Relaxed structures from a DFT study of Si2H6 adsorbed on Ir(111) precovered with 1.9 acac per nm²

They can include metastable forms and reference structures, such as a clean host or a free molecule. Learned potentials proposed many of the starting structures, and made any amorphous part.

A slab (C15H27Ir150O6Si2), relaxed in rev-vdW-DF2 with the first 100 atoms held:
200
Lattice="13.643 0 0 -6.8215 11.8152 0 0 0 32.5" pbc="T T F"
Ir 1.364 0.788 6
Ir 4.093 0.788 6
Ir 6.821 0.788 6
Ir 9.55 0.788 6
Ir 12.279 0.788 6
Ir 0 3.151 6
Ir 2.729 3.151 6
Ir 5.457 3.151 6
Ir 8.186 3.151 6
Ir 10.914 3.151 6
Ir -1.364 5.514 6
Ir 1.364 5.514 6
Ir 4.093 5.514 6
Ir 6.822 5.514 6
Ir 9.55 5.514 6
Ir -2.729 7.877 6
Ir 0 7.877 6
Ir 2.729 7.877 6
Ir 5.457 7.877 6
Ir 8.186 7.877 6
Ir -4.093 10.24 6
Ir -1.364 10.24 6
Ir 1.364 10.24 6
Ir 4.093 10.24 6
Ir 6.822 10.24 6
Ir 0 0 8.228
Ir 2.729 0 8.228
Ir 5.457 0 8.228
Ir 8.186 0 8.228
Ir 10.914 0 8.228
Ir -1.364 2.363 8.228
Ir 1.364 2.363 8.228
Ir 4.093 2.363 8.228
Ir 6.822 2.363 8.228
Ir 9.55 2.363 8.228
Ir -2.729 4.726 8.228
Ir 0 4.726 8.228
Ir 2.729 4.726 8.228
Ir 5.457 4.726 8.228
Ir 8.186 4.726 8.228
Ir -4.093 7.089 8.228
Ir -1.364 7.089 8.228
Ir 1.364 7.089 8.228
Ir 4.093 7.089 8.228
Ir 6.821 7.089 8.228
Ir -5.457 9.452 8.228
Ir -2.729 9.452 8.228
Ir 0 9.452 8.228
Ir 2.729 9.452 8.228
Ir 5.457 9.452 8.228
Ir 0 1.575 10.456
Ir 2.729 1.575 10.456
Ir 5.457 1.575 10.456
Ir 8.186 1.575 10.456
Ir 10.914 1.575 10.456
Ir -1.364 3.938 10.456
Ir 1.364 3.938 10.456
Ir 4.093 3.938 10.456
Ir 6.822 3.938 10.456
Ir 9.55 3.938 10.456
Ir -2.729 6.301 10.456
Ir 0 6.301 10.456
Ir 2.729 6.301 10.456
Ir 5.457 6.301 10.456
Ir 8.186 6.301 10.456
Ir -4.093 8.665 10.456
Ir -1.364 8.665 10.456
Ir 1.364 8.665 10.456
Ir 4.093 8.665 10.456
Ir 6.821 8.665 10.456
Ir -5.457 11.027 10.456
Ir -2.729 11.027 10.456
Ir 0 11.027 10.456
Ir 2.729 11.027 10.456
Ir 5.457 11.027 10.456
Ir 1.364 0.788 12.684
Ir 4.093 0.788 12.684
Ir 6.821 0.788 12.684
Ir 9.55 0.788 12.684
Ir 12.279 0.788 12.684
Ir 0 3.151 12.684
Ir 2.729 3.151 12.684
Ir 5.457 3.151 12.684
Ir 8.186 3.151 12.684
Ir 10.914 3.151 12.684
Ir -1.364 5.514 12.684
Ir 1.364 5.514 12.684
Ir 4.093 5.514 12.684
Ir 6.822 5.514 12.684
Ir 9.55 5.514 12.684
Ir -2.729 7.877 12.684
Ir 0 7.877 12.684
Ir 2.729 7.877 12.684
Ir 5.457 7.877 12.684
Ir 8.186 7.877 12.684
Ir -4.093 10.24 12.684
Ir -1.364 10.24 12.684
Ir 1.364 10.24 12.684
Ir 4.093 10.24 12.684
Ir 6.822 10.24 12.684
Ir 8.172 0.005 14.92
Ir 10.917 0.004 14.883
Ir -1.371 2.379 14.904
Ir 1.365 2.367 14.885
Ir 4.101 2.358 14.892
Ir 6.824 2.361 14.902
Ir 9.547 2.368 14.92
Ir -2.718 4.736 14.907
Ir -0.009 4.729 14.9
Ir 2.734 4.738 14.89
Ir 5.478 4.733 14.935
Ir 8.19 4.728 14.95
Ir -1.364 7.079 14.891
Ir 1.371 7.101 14.911
Ir 4.092 7.099 14.903
Ir 6.816 7.08 14.946
Ir 9.547 7.078 14.933
Ir -2.738 9.438 14.883
Ir 2.728 9.449 14.913
Ir 5.46 9.437 14.926
Ir 8.178 9.436 14.902
Ir 0.006 9.46 14.94
Ir -6.809 11.8 14.923
Ir -4.111 11.802 14.894
Ir -1.358 11.814 14.89
Ir 4.076 3.902 17.042
Ir -2.733 11.034 17.026
Ir 5.419 1.55 17.127
Ir 10.924 1.531 17.076
Ir 0.007 1.55 17.066
Ir 2.727 1.585 17.058
Ir 1.415 3.945 17.07
Ir 6.827 3.928 17.125
Ir 9.535 3.889 17.142
Ir 0.044 6.3 17.064
Ir 5.439 6.276 17.1
Ir 8.189 6.316 17.115
Ir 1.344 8.647 17.123
Ir -1.368 8.694 17.056
Ir 6.81 8.671 17.147
Ir 0.01 11.021 17.125
Ir 5.446 11.041 17.07
Ir -5.444 11.072 17.138
Ir 2.751 11.068 17.067
Ir 8.17 1.57 17.218
Ir 2.752 6.287 17.186
Ir -2.7 6.424 17.237
Ir -4.106 8.723 17.174
Ir 4.071 8.714 17.155
Ir -1.238 3.873 17.258
H -0.585 3.562 18.696
H -2.472 7.077 18.689
H 9.267 3.893 18.761
Si -2.69 4.74 18.834
O 7.099 3.523 19.097
O 4.94 6.153 19.059
C 3.647 6.639 19.125
C -4.825 9.286 19.134
O -5 10.651 19.078
C 5.911 1.505 19.185
C 7.321 2.167 19.157
O 7.995 6.319 19.204
C 3.761 8.197 19.199
C 7.39 8.628 19.202
O 1.447 8.799 19.223
O -0.309 11.006 19.231
H 5.236 2.176 19.74
C 5.912 0.168 19.762
C 7.451 7.292 19.796
H 4.658 8.452 19.783
C 2.582 8.834 19.773
H 6.747 9.302 19.791
H -2.871 9.359 20.045
H 2.881 4.87 20.086
H 9.226 2.273 20.193
C 2.877 5.957 20.246
C 8.243 1.799 20.313
H 1.834 6.301 20.288
C -3.861 8.932 20.257
H 8.398 0.712 20.366
H -3.75 7.845 20.371
H 4.129 0.023 20.892
H 3.364 10.39 20.982
C 2.677 9.534 21.094
C -1.605 11.744 21.065
Si -2.589 4.796 21.168
H 3.371 6.168 21.215
C 7.002 7.047 21.204
H -4.235 9.357 21.209
H 7.797 2.153 21.263
H 6.922 5.969 21.39
H 6.035 7.535 21.384
H 1.692 9.895 21.414
H -1.398 5.614 21.55
H -1.388 10.741 21.451
H 11.205 3.412 21.707
H 9.821 5.418 21.734
H 5.494 0.699 21.8
H 7.732 7.495 21.901
H 3.111 8.869 21.857

A slab (C15H27Ir150O6Si2), relaxed in rev-vdW-DF2 with the first 100 atoms held:
200
Lattice="13.643 0 0 -6.8215 11.8152 0 0 0 32.5" pbc="T T F"
Ir 1.364 0.788 6
Ir 4.093 0.788 6
Ir 6.821 0.788 6
Ir 9.55 0.788 6
Ir 12.279 0.788 6
Ir 0 3.151 6
Ir 2.729 3.151 6
Ir 5.457 3.151 6
Ir 8.186 3.151 6
Ir 10.914 3.151 6
Ir -1.364 5.514 6
Ir 1.364 5.514 6
Ir 4.093 5.514 6
Ir 6.822 5.514 6
Ir 9.55 5.514 6
Ir -2.729 7.877 6
Ir 0 7.877 6
Ir 2.729 7.877 6
Ir 5.457 7.877 6
Ir 8.186 7.877 6
Ir -4.093 10.24 6
Ir -1.364 10.24 6
Ir 1.364 10.24 6
Ir 4.093 10.24 6
Ir 6.822 10.24 6
Ir 0 0 8.228
Ir 2.729 0 8.228
Ir 5.457 0 8.228
Ir 8.186 0 8.228
Ir 10.914 0 8.228
Ir -1.364 2.363 8.228
Ir 1.364 2.363 8.228
Ir 4.093 2.363 8.228
Ir 6.822 2.363 8.228
Ir 9.55 2.363 8.228
Ir -2.729 4.726 8.228
Ir 0 4.726 8.228
Ir 2.729 4.726 8.228
Ir 5.457 4.726 8.228
Ir 8.186 4.726 8.228
Ir -4.093 7.089 8.228
Ir -1.364 7.089 8.228
Ir 1.364 7.089 8.228
Ir 4.093 7.089 8.228
Ir 6.821 7.089 8.228
Ir -5.457 9.452 8.228
Ir -2.729 9.452 8.228
Ir 0 9.452 8.228
Ir 2.729 9.452 8.228
Ir 5.457 9.452 8.228
Ir 0 1.575 10.456
Ir 2.729 1.575 10.456
Ir 5.457 1.575 10.456
Ir 8.186 1.575 10.456
Ir 10.914 1.575 10.456
Ir -1.364 3.938 10.456
Ir 1.364 3.938 10.456
Ir 4.093 3.938 10.456
Ir 6.822 3.938 10.456
Ir 9.55 3.938 10.456
Ir -2.729 6.301 10.456
Ir 0 6.301 10.456
Ir 2.729 6.301 10.456
Ir 5.457 6.301 10.456
Ir 8.186 6.301 10.456
Ir -4.093 8.665 10.456
Ir -1.364 8.665 10.456
Ir 1.364 8.665 10.456
Ir 4.093 8.665 10.456
Ir 6.821 8.665 10.456
Ir -5.457 11.027 10.456
Ir -2.729 11.027 10.456
Ir 0 11.027 10.456
Ir 2.729 11.027 10.456
Ir 5.457 11.027 10.456
Ir 1.364 0.788 12.684
Ir 4.093 0.788 12.684
Ir 6.821 0.788 12.684
Ir 9.55 0.788 12.684
Ir 12.279 0.788 12.684
Ir 0 3.151 12.684
Ir 2.729 3.151 12.684
Ir 5.457 3.151 12.684
Ir 8.186 3.151 12.684
Ir 10.914 3.151 12.684
Ir -1.364 5.514 12.684
Ir 1.364 5.514 12.684
Ir 4.093 5.514 12.684
Ir 6.822 5.514 12.684
Ir 9.55 5.514 12.684
Ir -2.729 7.877 12.684
Ir 0 7.877 12.684
Ir 2.729 7.877 12.684
Ir 5.457 7.877 12.684
Ir 8.186 7.877 12.684
Ir -4.093 10.24 12.684
Ir -1.364 10.24 12.684
Ir 1.364 10.24 12.684
Ir 4.093 10.24 12.684
Ir 6.822 10.24 12.684
Ir -1.362 2.361 14.891
Ir 1.373 2.364 14.894
Ir 4.104 2.357 14.901
Ir 6.82 2.357 14.903
Ir 9.539 2.357 14.895
Ir -2.73 4.726 14.892
Ir 0.01 4.729 14.887
Ir 2.74 4.738 14.893
Ir 5.474 4.733 14.943
Ir 8.174 4.726 14.939
Ir -1.361 7.092 14.882
Ir 1.377 7.104 14.913
Ir 4.093 7.1 14.909
Ir 9.533 7.086 14.914
Ir -2.738 9.445 14.891
Ir 2.729 9.448 14.921
Ir 5.46 9.44 14.935
Ir 8.177 9.438 14.906
Ir 0.009 9.46 14.946
Ir -6.805 11.799 14.929
Ir -4.108 11.802 14.903
Ir -1.358 11.814 14.902
Ir 1.353 11.812 14.915
Ir 4.1 11.81 14.881
Ir 6.81 7.082 14.951
Ir -2.725 11.032 17.039
Ir -0.006 1.601 17.079
Ir 2.72 1.594 17.07
Ir 10.929 1.581 17.077
Ir -1.347 3.943 17.08
Ir 1.362 3.937 17.079
Ir 4.068 3.904 17.055
Ir 6.85 3.94 17.111
Ir 9.612 3.936 17.057
Ir -2.696 6.303 17.073
Ir -0.003 6.282 17.071
Ir 5.441 6.274 17.113
Ir 8.229 6.296 17.126
Ir -1.39 8.638 17.062
Ir 1.335 8.637 17.128
Ir 0.013 11.022 17.13
Ir -5.443 11.068 17.141
Ir 2.762 11.078 17.065
Ir 5.449 11.056 17.077
Ir 5.433 1.56 17.151
Ir 8.201 1.588 17.183
Ir 2.743 6.283 17.179
Ir -4.075 8.693 17.177
Ir 4.075 8.711 17.16
Ir 6.824 8.663 17.155
O 7.28 3.553 19.046
C 7.457 2.189 19.124
O 4.91 6.132 19.067
C 3.623 6.636 19.123
C -4.776 9.282 19.128
O -4.956 10.645 19.074
C 6.031 1.557 19.193
O 8.055 6.306 19.205
C 3.759 8.191 19.202
C 7.441 8.617 19.194
O 1.45 8.811 19.219
O -0.262 11.038 19.228
C 6.011 0.221 19.775
H 5.383 2.245 19.759
C 7.547 7.289 19.805
H 4.658 8.432 19.789
C 2.586 8.843 19.77
H 6.8 9.283 19.794
H -2.815 9.396 20.006
H 9.381 2.346 20.082
H 2.83 4.879 20.087
C 8.424 1.831 20.241
C 2.821 5.969 20.23
H 1.776 6.309 20.233
C -3.78 8.915 20.218
H 8.609 0.748 20.279
H -3.613 7.829 20.27
H 4.256 0.167 20.96
H 3.401 10.381 20.984
C 2.685 9.547 21.088
C -1.482 11.813 21.094
H 8.006 2.161 21.21
H 5.576 4.111 21.194
H 3.278 6.2 21.211
C 7.15 7.073 21.231
H -4.148 9.278 21.196
H 6.05 6.993 21.262
H 1.708 9.938 21.395
H -1.318 10.789 21.451
H 7.579 6.136 21.607
H 5.693 0.727 21.838
H 7.447 7.924 21.86
H 3.089 8.871 21.858
Si 5.147 3.996 22.618
H 3.971 3.079 22.715
H 4.732 5.344 23.117
H 7.236 1.793 23.648
H 8.12 4.042 23.779
Si 6.893 3.212 23.973
H 6.502 3.273 25.414

A slab (C15H27Ir150O6Si2), relaxed in rev-vdW-DF2 with the first 100 atoms held:
200
Lattice="13.643 0 0 -6.8215 11.8152 0 0 0 32.5" pbc="T T F"
Ir 1.364 0.788 6
Ir 4.093 0.788 6
Ir 6.821 0.788 6
Ir 9.55 0.788 6
Ir 12.279 0.788 6
Ir 0 3.151 6
Ir 2.729 3.151 6
Ir 5.457 3.151 6
Ir 8.186 3.151 6
Ir 10.914 3.151 6
Ir -1.364 5.514 6
Ir 1.364 5.514 6
Ir 4.093 5.514 6
Ir 6.822 5.514 6
Ir 9.55 5.514 6
Ir -2.729 7.877 6
Ir 0 7.877 6
Ir 2.729 7.877 6
Ir 5.457 7.877 6
Ir 8.186 7.877 6
Ir -4.093 10.24 6
Ir -1.364 10.24 6
Ir 1.364 10.24 6
Ir 4.093 10.24 6
Ir 6.822 10.24 6
Ir 0 0 8.228
Ir 2.729 0 8.228
Ir 5.457 0 8.228
Ir 8.186 0 8.228
Ir 10.914 0 8.228
Ir -1.364 2.363 8.228
Ir 1.364 2.363 8.228
Ir 4.093 2.363 8.228
Ir 6.822 2.363 8.228
Ir 9.55 2.363 8.228
Ir -2.729 4.726 8.228
Ir 0 4.726 8.228
Ir 2.729 4.726 8.228
Ir 5.457 4.726 8.228
Ir 8.186 4.726 8.228
Ir -4.093 7.089 8.228
Ir -1.364 7.089 8.228
Ir 1.364 7.089 8.228
Ir 4.093 7.089 8.228
Ir 6.821 7.089 8.228
Ir -5.457 9.452 8.228
Ir -2.729 9.452 8.228
Ir 0 9.452 8.228
Ir 2.729 9.452 8.228
Ir 5.457 9.452 8.228
Ir 0 1.575 10.456
Ir 2.729 1.575 10.456
Ir 5.457 1.575 10.456
Ir 8.186 1.575 10.456
Ir 10.914 1.575 10.456
Ir -1.364 3.938 10.456
Ir 1.364 3.938 10.456
Ir 4.093 3.938 10.456
Ir 6.822 3.938 10.456
Ir 9.55 3.938 10.456
Ir -2.729 6.301 10.456
Ir 0 6.301 10.456
Ir 2.729 6.301 10.456
Ir 5.457 6.301 10.456
Ir 8.186 6.301 10.456
Ir -4.093 8.665 10.456
Ir -1.364 8.665 10.456
Ir 1.364 8.665 10.456
Ir 4.093 8.665 10.456
Ir 6.821 8.665 10.456
Ir -5.457 11.027 10.456
Ir -2.729 11.027 10.456
Ir 0 11.027 10.456
Ir 2.729 11.027 10.456
Ir 5.457 11.027 10.456
Ir 1.364 0.788 12.684
Ir 4.093 0.788 12.684
Ir 6.821 0.788 12.684
Ir 9.55 0.788 12.684
Ir 12.279 0.788 12.684
Ir 0 3.151 12.684
Ir 2.729 3.151 12.684
Ir 5.457 3.151 12.684
Ir 8.186 3.151 12.684
Ir 10.914 3.151 12.684
Ir -1.364 5.514 12.684
Ir 1.364 5.514 12.684
Ir 4.093 5.514 12.684
Ir 6.822 5.514 12.684
Ir 9.55 5.514 12.684
Ir -2.729 7.877 12.684
Ir 0 7.877 12.684
Ir 2.729 7.877 12.684
Ir 5.457 7.877 12.684
Ir 8.186 7.877 12.684
Ir -4.093 10.24 12.684
Ir -1.364 10.24 12.684
Ir 1.364 10.24 12.684
Ir 4.093 10.24 12.684
Ir 6.822 10.24 12.684
Ir 5.464 0 14.894
Ir -1.363 2.369 14.889
Ir 1.365 2.373 14.894
Ir 4.103 2.358 14.893
Ir 6.822 2.357 14.895
Ir 9.548 2.365 14.891
Ir -2.711 4.734 14.924
Ir -0.01 4.734 14.921
Ir 2.73 4.743 14.897
Ir 5.476 4.733 14.931
Ir 8.187 4.731 14.937
Ir -1.359 7.077 14.912
Ir 1.374 7.099 14.917
Ir 4.089 7.099 14.905
Ir 6.816 7.084 14.941
Ir 9.537 7.09 14.916
Ir -2.734 9.435 14.892
Ir 0.007 9.45 14.946
Ir 2.727 9.444 14.914
Ir 5.461 9.439 14.924
Ir 8.18 9.438 14.902
Ir -6.806 11.805 14.925
Ir -4.108 11.802 14.893
Ir 1.351 11.812 14.908
Ir 4.1 11.814 14.879
Ir 4.078 3.906 17.045
Ir -2.727 11.037 17.032
Ir 10.908 1.549 17.064
Ir 0.015 1.568 17.066
Ir 2.732 1.587 17.063
Ir 5.436 1.564 17.146
Ir 1.411 3.914 17.074
Ir 6.845 3.937 17.104
Ir 9.565 3.909 17.053
Ir 5.452 6.278 17.095
Ir 8.199 6.298 17.11
Ir -1.391 8.695 17.062
Ir 1.358 8.676 17.119
Ir 6.815 8.675 17.144
Ir 0.011 11.031 17.128
Ir 5.45 11.044 17.067
Ir -5.446 11.072 17.133
Ir 2.754 11.069 17.057
Ir 8.196 1.582 17.181
Ir 0.078 6.326 17.243
Ir 2.783 6.285 17.187
Ir -2.778 6.356 17.245
Ir -4.094 8.723 17.173
Ir 4.085 8.719 17.152
Ir -1.35 3.829 17.3
H -1.281 3.075 18.718
H 0.542 6.534 18.765
H -3.193 6.612 18.774
Si -1.36 5.505 18.886
O 7.299 3.556 19.041
C 7.459 2.19 19.121
O 4.973 6.168 19.056
C 3.68 6.653 19.133
C -4.813 9.296 19.133
O -4.996 10.659 19.073
C 6.028 1.573 19.192
O 7.989 6.314 19.199
C 3.793 8.21 19.2
C 7.404 8.632 19.194
O 1.485 8.843 19.229
O -0.274 11.052 19.235
C 5.989 0.237 19.77
H 5.387 2.27 19.755
C 7.47 7.296 19.793
H 4.695 8.467 19.776
C 2.624 8.867 19.772
H 6.761 9.305 19.786
H -2.853 9.373 20.03
H 9.379 2.331 20.089
H 2.888 4.895 20.106
C 8.415 1.827 20.247
H 8.589 0.742 20.289
C 2.949 5.978 20.285
C -3.844 8.957 20.257
H 1.93 6.372 20.41
H -3.737 7.871 20.393
H 4.195 0.134 20.885
H 3.45 10.415 20.966
C 5.278 0.015 21.068
C 2.738 9.58 21.086
H 7.993 2.17 21.211
Si -1.37 5.595 21.219
H 3.513 6.145 21.223
C 7.046 7.069 21.213
H -4.209 9.401 21.202
H 7.068 5.998 21.445
H 6.033 7.465 21.366
H 1.763 9.972 21.4
H -1.356 10.82 21.452
H -2.694 5.125 21.723
H -1.142 7.007 21.656
H 5.568 0.775 21.808
H -0.284 4.726 21.76
H 7.72 7.62 21.891
H 3.153 8.911 21.856

A slab (C15H27Ir150O6Si2), relaxed in rev-vdW-DF2 with the first 100 atoms held:
200
Lattice="13.643 0 0 -6.8215 11.8152 0 0 0 32.5" pbc="T T F"
Ir 1.364 0.788 6
Ir 4.093 0.788 6
Ir 6.821 0.788 6
Ir 9.55 0.788 6
Ir 12.279 0.788 6
Ir 0 3.151 6
Ir 2.729 3.151 6
Ir 5.457 3.151 6
Ir 8.186 3.151 6
Ir 10.914 3.151 6
Ir -1.364 5.514 6
Ir 1.364 5.514 6
Ir 4.093 5.514 6
Ir 6.822 5.514 6
Ir 9.55 5.514 6
Ir -2.729 7.877 6
Ir 0 7.877 6
Ir 2.729 7.877 6
Ir 5.457 7.877 6
Ir 8.186 7.877 6
Ir -4.093 10.24 6
Ir -1.364 10.24 6
Ir 1.364 10.24 6
Ir 4.093 10.24 6
Ir 6.822 10.24 6
Ir 0 0 8.228
Ir 2.729 0 8.228
Ir 5.457 0 8.228
Ir 8.186 0 8.228
Ir 10.914 0 8.228
Ir -1.364 2.363 8.228
Ir 1.364 2.363 8.228
Ir 4.093 2.363 8.228
Ir 6.822 2.363 8.228
Ir 9.55 2.363 8.228
Ir -2.729 4.726 8.228
Ir 0 4.726 8.228
Ir 2.729 4.726 8.228
Ir 5.457 4.726 8.228
Ir 8.186 4.726 8.228
Ir -4.093 7.089 8.228
Ir -1.364 7.089 8.228
Ir 1.364 7.089 8.228
Ir 4.093 7.089 8.228
Ir 6.821 7.089 8.228
Ir -5.457 9.452 8.228
Ir -2.729 9.452 8.228
Ir 0 9.452 8.228
Ir 2.729 9.452 8.228
Ir 5.457 9.452 8.228
Ir 0 1.575 10.456
Ir 2.729 1.575 10.456
Ir 5.457 1.575 10.456
Ir 8.186 1.575 10.456
Ir 10.914 1.575 10.456
Ir -1.364 3.938 10.456
Ir 1.364 3.938 10.456
Ir 4.093 3.938 10.456
Ir 6.822 3.938 10.456
Ir 9.55 3.938 10.456
Ir -2.729 6.301 10.456
Ir 0 6.301 10.456
Ir 2.729 6.301 10.456
Ir 5.457 6.301 10.456
Ir 8.186 6.301 10.456
Ir -4.093 8.665 10.456
Ir -1.364 8.665 10.456
Ir 1.364 8.665 10.456
Ir 4.093 8.665 10.456
Ir 6.821 8.665 10.456
Ir -5.457 11.027 10.456
Ir -2.729 11.027 10.456
Ir 0 11.027 10.456
Ir 2.729 11.027 10.456
Ir 5.457 11.027 10.456
Ir 1.364 0.788 12.684
Ir 4.093 0.788 12.684
Ir 6.821 0.788 12.684
Ir 9.55 0.788 12.684
Ir 12.279 0.788 12.684
Ir 0 3.151 12.684
Ir 2.729 3.151 12.684
Ir 5.457 3.151 12.684
Ir 8.186 3.151 12.684
Ir 10.914 3.151 12.684
Ir -1.364 5.514 12.684
Ir 1.364 5.514 12.684
Ir 4.093 5.514 12.684
Ir 6.822 5.514 12.684
Ir 9.55 5.514 12.684
Ir -2.729 7.877 12.684
Ir 0 7.877 12.684
Ir 2.729 7.877 12.684
Ir 5.457 7.877 12.684
Ir 8.186 7.877 12.684
Ir -4.093 10.24 12.684
Ir -1.364 10.24 12.684
Ir 1.364 10.24 12.684
Ir 4.093 10.24 12.684
Ir 6.822 10.24 12.684
Ir 5.466 0.001 14.895
Ir 8.18 0.001 14.91
Ir -1.367 2.378 14.897
Ir 1.368 2.37 14.876
Ir 4.111 2.355 14.901
Ir 6.828 2.354 14.899
Ir 9.55 2.362 14.902
Ir -0.014 4.732 14.903
Ir 2.729 4.743 14.89
Ir 5.47 4.742 14.909
Ir 8.198 4.737 14.922
Ir 10.91 4.724 14.929
Ir -1.366 7.08 14.908
Ir 1.371 7.108 14.915
Ir 4.09 7.101 14.899
Ir 6.817 7.081 14.943
Ir 9.551 7.078 14.936
Ir -2.736 9.436 14.878
Ir 5.462 9.437 14.927
Ir 8.181 9.436 14.901
Ir 0.009 9.455 14.935
Ir 2.731 9.465 14.943
Ir -6.806 11.801 14.918
Ir -4.106 11.799 14.903
Ir 4.084 11.807 14.912
Ir 4.092 3.915 17.04
Ir -2.72 11.03 17.033
Ir 0.024 1.564 17.058
Ir 2.725 1.592 17.051
Ir 5.435 1.593 17.114
Ir 10.956 1.562 17.05
Ir 1.411 3.943 17.067
Ir 6.806 3.913 17.08
Ir 0.044 6.3 17.066
Ir 5.453 6.261 17.1
Ir 8.19 6.318 17.109
Ir 1.339 8.65 17.128
Ir -1.372 8.695 17.066
Ir 4.087 8.68 17.148
Ir 6.816 8.668 17.149
Ir 5.479 11.038 17.064
Ir -5.439 11.076 17.139
Ir 2.775 11.052 17.111
Ir 8.206 1.514 17.176
Ir 9.513 3.884 17.187
Ir 2.754 6.284 17.186
Ir -2.695 6.408 17.249
Ir -4.098 8.717 17.177
Ir -0.046 11.035 17.152
Ir -1.249 3.887 17.264
H 8.184 3.762 18.311
H -0.671 3.599 18.738
H -2.561 6.935 18.762
Si 10.888 4.684 18.852
C 8.35 0.604 19.136
O 4.956 6.142 19.062
C 3.661 6.613 19.124
C -4.819 9.293 19.134
O -5.001 10.657 19.073
O 2.595 11.541 19.073
O 5.343 1.441 19.22
O 7.984 6.311 19.219
C 3.758 8.181 19.191
C 7.399 8.63 19.201
O 1.437 8.743 19.238
C 0.219 11.565 19.196
C 5.926 0.482 19.793
C 7.463 7.298 19.807
H 4.649 8.443 19.781
C 2.561 8.741 19.811
H 6.755 9.304 19.789
H 0.429 10.648 19.766
H -2.869 9.394 20.04
H 9.521 2.111 20.124
H 2.914 4.824 20.057
C 2.896 5.908 20.236
C 8.563 1.594 20.271
H 7.759 2.343 20.321
H 1.848 6.237 20.284
C -3.853 8.959 20.263
H -3.73 7.874 20.39
C 5.474 0.146 21.182
H 8.613 1.048 21.232
Si -2.596 4.788 21.186
H 3.387 6.106 21.209
C 7.022 7.089 21.223
C 2.627 9.249 21.217
H -4.229 9.394 21.207
H 3.232 10.171 21.208
H -1.608 10.892 21.23
H 5.986 7.439 21.339
H 4.606 0.752 21.467
H -1.456 5.686 21.546
H 7.085 6.028 21.493
H 1.625 9.477 21.602
H 11.292 3.425 21.743
H 9.787 5.34 21.768
H 6.3 0.306 21.893
H 7.649 7.691 21.901
H 3.129 8.52 21.871
